Relaxed structures from a DFT study of Cl2 adsorbed on bare anatase TiO2(101)

They can include metastable forms and reference structures, such as a clean host or a free molecule. Learned potentials proposed many of the starting structures, and made any amorphous part.

A slab (Cl2O96Ti48), relaxed in r2SCAN+rVV10 with the first 36 atoms held:
146
Lattice="11.3252 0 0 0 10.2475 0 0 0 30" pbc="T T F"
O 3.773 1.525 5
O 7.548 1.525 5
O 11.323 1.525 5
O 1.885 6.649 5
O 5.661 6.649 5
O 9.436 6.649 5
O 1.886 3.627 5.66
O 5.661 3.627 5.66
O 9.436 3.627 5.66
O 3.773 8.751 5.66
O 7.548 8.751 5.66
O 11.323 8.751 5.66
Ti 3.774 3.12 5.878
Ti 7.549 3.12 5.878
Ti 11.324 3.12 5.878
Ti 1.886 8.243 5.878
Ti 5.661 8.243 5.878
Ti 9.436 8.243 5.878
Ti 3.773 0.345 6.408
Ti 7.548 0.345 6.408
Ti 11.323 0.345 6.408
O 3.773 5.083 6.402
O 7.548 5.083 6.402
O 11.323 5.083 6.402
Ti 1.885 5.469 6.408
Ti 5.66 5.469 6.408
Ti 9.435 5.469 6.408
O 1.886 10.207 6.402
O 5.661 10.207 6.402
O 9.436 10.207 6.402
O 3.773 2.171 7.378
O 7.549 2.171 7.378
O 11.324 2.171 7.378
O 1.886 7.295 7.378
O 5.661 7.295 7.378
O 9.436 7.295 7.378
O 11.324 10.164 8.45
O 1.886 5.04 8.451
O 5.661 5.038 8.453
O 9.435 5.04 8.451
O 3.774 10.164 8.451
O 7.548 10.164 8.451
Ti 3.774 1.669 9.322
Ti 7.548 1.669 9.322
Ti 11.324 1.669 9.321
Ti 1.886 6.793 9.322
Ti 5.661 6.789 9.322
Ti 9.436 6.793 9.322
O 1.886 2.069 9.371
O 5.661 2.069 9.371
O 9.436 2.069 9.37
O 3.774 7.192 9.371
O 7.548 7.192 9.371
O 11.324 7.192 9.37
O 3.774 3.564 9.945
O 7.548 3.564 9.945
O 11.324 3.564 9.944
O 1.886 8.688 9.941
O 5.661 8.688 9.942
O 9.436 8.688 9.941
Ti 5.661 3.949 9.997
Ti 1.886 3.95 9.99
Ti 9.436 3.95 9.99
Ti 3.775 9.074 9.99
Ti 7.548 9.074 9.99
Ti 11.324 9.073 9.988
O 3.775 0.608 10.845
O 7.547 0.608 10.845
O 11.324 0.607 10.843
O 1.886 5.732 10.844
O 5.661 5.729 10.846
O 9.437 5.732 10.844
O 1.89 3.526 11.959
O 5.661 3.521 11.97
O 9.433 3.526 11.959
O 11.324 8.649 11.957
O 3.773 8.65 11.958
O 7.549 8.65 11.958
Ti 3.775 0.186 12.812
Ti 7.548 0.186 12.812
Ti 11.324 0.184 12.811
Ti 1.886 5.308 12.813
Ti 5.661 5.301 12.814
Ti 9.436 5.308 12.813
O 1.887 0.571 12.861
O 5.661 0.573 12.865
O 9.435 0.571 12.86
O 3.774 5.693 12.86
O 7.548 5.692 12.86
O 11.324 5.694 12.859
O 3.774 2.063 13.447
O 7.549 2.063 13.447
O 11.324 2.067 13.424
O 1.887 7.189 13.434
O 5.661 7.188 13.431
O 9.436 7.189 13.434
Ti 1.886 2.466 13.482
Ti 5.661 2.463 13.506
Ti 9.437 2.466 13.482
Ti 3.776 7.587 13.479
Ti 7.547 7.587 13.479
Ti 11.324 7.59 13.481
O 3.778 9.341 14.349
O 7.545 9.341 14.349
O 11.324 9.342 14.348
O 1.887 4.221 14.351
O 5.661 4.221 14.359
O 9.436 4.221 14.351
O 1.867 1.972 15.426
O 9.456 1.972 15.426
O -0.001 7.089 15.429
O 3.778 7.091 15.426
O 7.545 7.091 15.426
O 5.661 1.968 15.456
Ti 1.887 3.797 16.394
Ti 5.661 3.797 16.398
Ti 9.435 3.797 16.394
O -0.001 4.186 16.392
O 3.774 4.188 16.391
O 7.549 4.188 16.391
Ti -0.001 8.914 16.393
Ti 3.77 8.924 16.384
Ti 7.553 8.924 16.383
O 1.883 9.306 16.38
O 5.661 9.316 16.406
O 9.441 9.306 16.38
Ti 1.88 1.019 16.923
Ti 9.444 1.02 16.923
Ti -0.001 6.141 16.929
Ti 3.774 6.147 16.928
Ti 7.549 6.147 16.928
Ti 5.662 1.01 16.97
O 3.76 0.522 17.121
O 7.564 0.522 17.119
O -0.001 0.507 17.162
O 1.887 5.639 17.154
O 5.661 5.644 17.159
O 9.436 5.639 17.153
O 1.891 2.619 17.801
O 5.661 2.643 17.825
O 9.432 2.619 17.801
O 3.765 7.749 17.798
O 7.558 7.749 17.797
O 11.324 7.741 17.804
Cl 5.669 0.669 19.734
Cl 5.676 9.051 20.454

A slab (Cl2O96Ti48), relaxed in r2SCAN+rVV10 with the first 36 atoms held:
146
Lattice="11.3252 0 0 0 10.2475 0 0 0 30" pbc="T T F"
O 3.773 1.525 5
O 7.548 1.525 5
O 11.323 1.525 5
O 1.885 6.649 5
O 5.661 6.649 5
O 9.436 6.649 5
O 1.886 3.627 5.66
O 5.661 3.627 5.66
O 9.436 3.627 5.66
O 3.773 8.751 5.66
O 7.548 8.751 5.66
O 11.323 8.751 5.66
Ti 3.774 3.12 5.878
Ti 7.549 3.12 5.878
Ti 11.324 3.12 5.878
Ti 1.886 8.243 5.878
Ti 5.661 8.243 5.878
Ti 9.436 8.243 5.878
Ti 3.773 0.345 6.408
Ti 7.548 0.345 6.408
Ti 11.323 0.345 6.408
O 3.773 5.083 6.402
O 7.548 5.083 6.402
O 11.323 5.083 6.402
Ti 1.885 5.469 6.408
Ti 5.66 5.469 6.408
Ti 9.435 5.469 6.408
O 1.886 10.207 6.402
O 5.661 10.207 6.402
O 9.436 10.207 6.402
O 3.773 2.171 7.378
O 7.549 2.171 7.378
O 11.324 2.171 7.378
O 1.886 7.295 7.378
O 5.661 7.295 7.378
O 9.436 7.295 7.378
O 5.661 5.041 8.45
O 1.886 5.041 8.45
O 9.435 5.041 8.45
O 3.773 10.163 8.452
O 7.549 10.163 8.452
O 11.323 10.162 8.454
Ti 3.773 1.669 9.322
Ti 7.548 1.669 9.322
Ti 11.323 1.665 9.321
Ti 1.885 6.794 9.321
Ti 5.661 6.794 9.321
Ti 9.436 6.794 9.321
O 1.885 2.068 9.371
O 5.661 2.069 9.37
O 9.436 2.068 9.371
O 3.773 7.194 9.37
O 7.548 7.194 9.37
O 11.323 7.194 9.371
O 3.773 3.565 9.941
O 7.548 3.565 9.94
O 11.323 3.565 9.939
O 1.885 8.688 9.946
O 5.661 8.688 9.946
O 9.436 8.688 9.947
Ti 1.885 3.949 9.988
Ti 9.437 3.949 9.987
Ti 5.661 3.951 9.988
Ti 3.773 9.075 9.992
Ti 7.548 9.075 9.992
Ti 11.323 9.073 9.999
O 3.774 0.608 10.845
O 7.548 0.609 10.845
O 11.323 0.606 10.847
O 1.884 5.733 10.844
O 5.661 5.732 10.843
O 9.437 5.732 10.844
O 1.884 3.527 11.955
O 5.661 3.528 11.957
O 9.437 3.527 11.955
O 11.324 8.646 11.971
O 3.77 8.65 11.962
O 7.549 8.651 11.963
Ti 3.773 0.185 12.815
Ti 7.547 0.185 12.815
Ti 11.323 0.178 12.816
Ti 1.885 5.313 12.809
Ti 5.66 5.311 12.811
Ti 9.436 5.313 12.807
O 1.885 0.57 12.86
O 5.661 0.571 12.861
O 9.436 0.57 12.86
O 3.773 5.701 12.857
O 7.548 5.699 12.858
O 11.323 5.697 12.867
O 3.773 2.067 13.431
O 7.548 2.067 13.432
O 11.323 2.066 13.433
O 5.661 7.192 13.435
O 9.435 7.188 13.443
Ti 1.885 2.465 13.476
Ti 5.661 2.468 13.481
Ti 9.437 2.465 13.476
O 1.885 7.187 13.451
Ti 3.774 7.592 13.487
Ti 7.548 7.592 13.487
Ti 11.323 7.588 13.509
O 1.892 4.219 14.343
O 5.659 4.222 14.347
O 9.429 4.219 14.344
O 3.773 9.348 14.354
O 7.549 9.347 14.355
O 11.324 9.348 14.359
O 1.886 1.971 15.423
O 5.66 1.971 15.43
O 9.433 1.969 15.426
O 3.788 7.1 15.432
O 7.543 7.097 15.433
O 11.31 7.097 15.457
Ti 1.882 3.809 16.374
Ti 5.659 3.799 16.392
Ti 9.436 3.807 16.371
O 3.775 4.191 16.383
O 7.545 4.192 16.378
O 11.32 4.201 16.36
Ti 0 8.922 16.403
Ti 3.772 8.927 16.399
Ti 7.551 8.927 16.399
O 1.887 9.319 16.393
O 5.662 9.316 16.397
O 9.437 9.319 16.399
Ti 1.885 1.033 16.929
Ti 5.662 1.025 16.931
Ti 9.44 1.032 16.932
Ti 3.776 6.148 16.929
Ti 7.542 6.147 16.931
Ti 11.321 6.145 16.978
O 1.892 5.65 17.122
O 0 0.527 17.156
O 3.773 0.523 17.157
O 7.551 0.524 17.158
O 5.661 5.639 17.163
O 9.424 5.637 17.158
O 1.879 2.639 17.793
O 5.662 2.626 17.804
O 9.448 2.641 17.798
O 3.768 7.747 17.807
O 7.549 7.748 17.806
O 0.008 7.766 17.822
Cl 11.248 4.971 19.568
Cl 1.574 5.686 20.424

A slab (Cl2O96Ti48), relaxed in r2SCAN+rVV10 with the first 36 atoms held:
146
Lattice="11.3252 0 0 0 10.2475 0 0 0 30" pbc="T T F"
O 3.773 1.525 5
O 7.548 1.525 5
O 11.323 1.525 5
O 1.885 6.649 5
O 5.661 6.649 5
O 9.436 6.649 5
O 1.886 3.627 5.66
O 5.661 3.627 5.66
O 9.436 3.627 5.66
O 3.773 8.751 5.66
O 7.548 8.751 5.66
O 11.323 8.751 5.66
Ti 3.774 3.12 5.878
Ti 7.549 3.12 5.878
Ti 11.324 3.12 5.878
Ti 1.886 8.243 5.878
Ti 5.661 8.243 5.878
Ti 9.436 8.243 5.878
Ti 3.773 0.345 6.408
Ti 7.548 0.345 6.408
Ti 11.323 0.345 6.408
O 3.773 5.083 6.402
O 7.548 5.083 6.402
O 11.323 5.083 6.402
Ti 1.885 5.469 6.408
Ti 5.66 5.469 6.408
Ti 9.435 5.469 6.408
O 1.886 10.207 6.402
O 5.661 10.207 6.402
O 9.436 10.207 6.402
O 3.773 2.171 7.378
O 7.549 2.171 7.378
O 11.324 2.171 7.378
O 1.886 7.295 7.378
O 5.661 7.295 7.378
O 9.436 7.295 7.378
O 1.886 5.041 8.45
O 5.66 5.041 8.45
O 9.436 5.041 8.45
O 3.774 10.163 8.452
O 7.548 10.162 8.454
O 11.323 10.163 8.452
Ti 3.773 1.668 9.322
Ti 7.549 1.664 9.321
Ti 11.324 1.668 9.322
Ti 1.886 6.794 9.321
Ti 5.661 6.794 9.321
Ti 9.436 6.793 9.321
O 1.886 2.068 9.37
O 5.661 2.068 9.37
O 9.436 2.068 9.371
O 3.773 7.194 9.37
O 7.548 7.193 9.371
O 11.323 7.194 9.37
O 3.774 3.564 9.94
O 7.548 3.564 9.939
O 11.323 3.564 9.941
O 1.886 8.688 9.946
O 5.661 8.688 9.947
O 9.436 8.688 9.946
Ti 5.662 3.949 9.988
Ti 9.435 3.949 9.989
Ti 1.886 3.95 9.988
Ti 3.773 9.075 9.992
Ti 7.548 9.073 9.999
Ti 11.323 9.075 9.992
O -0.001 0.608 10.845
O 3.773 0.608 10.845
O 7.548 0.606 10.847
O 1.886 5.732 10.843
O 5.662 5.732 10.844
O 9.434 5.733 10.844
O 1.886 3.527 11.957
O 5.662 3.526 11.955
O 9.434 3.527 11.955
O 7.549 8.645 11.971
O 11.321 8.65 11.963
O 3.774 8.65 11.963
Ti -0.001 0.184 12.815
Ti 3.773 0.184 12.815
Ti 7.549 0.177 12.816
Ti 1.886 5.31 12.811
Ti 5.661 5.312 12.807
Ti 9.435 5.312 12.809
O 1.886 0.57 12.861
O 5.661 0.569 12.86
O 9.436 0.569 12.86
O 3.773 5.698 12.859
O 7.548 5.696 12.867
O 11.323 5.699 12.858
O 3.773 2.066 13.432
O 7.548 2.065 13.433
O 11.324 2.066 13.432
O 1.886 7.191 13.435
O 5.661 7.188 13.444
Ti 1.886 2.468 13.481
Ti 5.662 2.464 13.476
Ti 9.435 2.464 13.476
O 9.435 7.187 13.451
Ti 3.773 7.591 13.487
Ti 7.548 7.587 13.51
Ti 11.324 7.591 13.487
O 1.884 4.221 14.348
O 5.655 4.218 14.344
O 9.442 4.218 14.343
O 3.775 9.346 14.355
O 7.549 9.346 14.359
O 11.324 9.347 14.355
O 1.886 1.969 15.43
O 5.659 1.968 15.426
O 9.437 1.969 15.424
O 0.013 7.099 15.433
O 3.768 7.097 15.433
O 7.537 7.095 15.457
Ti 1.885 3.798 16.392
Ti 5.662 3.806 16.371
Ti 9.434 3.808 16.375
O 0.001 4.19 16.383
O 3.771 4.19 16.378
O 7.546 4.2 16.362
Ti 3.777 8.926 16.399
Ti 7.551 8.92 16.403
Ti 11.323 8.926 16.399
O 1.888 9.315 16.398
O 5.662 9.318 16.399
O 9.438 9.317 16.394
Ti 1.887 1.023 16.931
Ti 5.665 1.031 16.932
Ti 9.435 1.031 16.929
Ti 0.001 6.147 16.929
Ti 3.767 6.146 16.93
Ti 7.547 6.144 16.978
O 9.443 5.649 17.124
O 3.776 0.523 17.159
O 7.55 0.526 17.156
O 11.324 0.522 17.157
O 1.886 5.638 17.164
O 5.65 5.637 17.154
O 1.887 2.625 17.804
O 5.675 2.64 17.798
O 9.431 2.637 17.794
O 3.776 7.747 17.806
O 11.319 7.746 17.808
O 7.558 7.764 17.823
Cl 7.476 4.968 19.573
Cl 9.089 5.756 20.435
